Relaxed point defects in AuPtAsS2 (Cmc21)

Each is one defect in a periodic cell, named by the atoms that it adds and removes. Nearby atoms may have rearranged, and its site needn't be the most stable one. Unless it was free, the lattice is the bulk crystal's, which may come from another functional.

One S vacancy (As12Au12Pt12S23), relaxed in r2SCAN:
59
Lattice="11.1559 0 0 0 0 -11.8261 -5.5779 9.0786 5.9131" pbc="T T T"
Pt 5.578 3.346 -8.626
Pt -1.846 3.351 -8.629
Pt 1.846 3.351 -8.629
S 3.741 1.746 -8.134
S 7.414 1.746 -8.134
S 0 1.814 -8.129
Au 3.801 0.023 -6.585
Au 7.355 0.023 -6.585
Au 0 0.076 -6.587
As -1.843 4.211 -6.287
As 1.843 4.211 -6.287
As 5.578 4.227 -6.288
Pt 3.71 5.732 -5.679
Pt 7.446 5.732 -5.679
Pt 0 5.702 -5.632
S -1.811 7.25 -5.196
S 1.811 7.25 -5.196
S 5.578 7.303 -5.159
S 1.894 2.49 -4.926
S 5.578 2.513 -4.933
S 9.262 2.49 -4.926
Au -1.804 9.008 -3.667
Au 1.804 9.008 -3.667
Au 5.578 9.039 -3.619
As 0 4.848 -3.283
As 3.715 4.875 -3.325
As 7.441 4.875 -3.325
Pt -1.867 3.347 -2.698
Pt 1.867 3.347 -2.698
Pt 5.578 3.366 -2.714
S 0 1.786 -2.203
S 3.756 1.782 -2.192
S 7.4 1.782 -2.192
S -3.703 6.593 -1.972
S 0 6.567 -1.969
S 3.703 6.593 -1.972
Au 3.863 0.003 -0.696
Au 7.293 0.003 -0.696
Au 0 0.063 -0.658
As 5.578 4.234 -0.366
As -1.846 4.207 -0.336
As 1.846 4.207 -0.336
Pt 0 5.708 0.307
Pt 3.713 5.736 0.252
Pt 7.443 5.736 0.252
S 5.578 7.312 0.742
S -1.833 7.282 0.778
S 1.833 7.282 0.778
S 1.873 2.484 0.996
S 5.578 2.51 0.975
S 9.283 2.484 0.996
Au -1.799 9.023 2.3
Au 1.799 9.023 2.3
Au 5.578 9.033 2.29
As 3.705 4.855 2.589
As 7.451 4.855 2.589
As 0 5.015 2.79
S -3.682 6.587 3.934
S 3.682 6.587 3.934
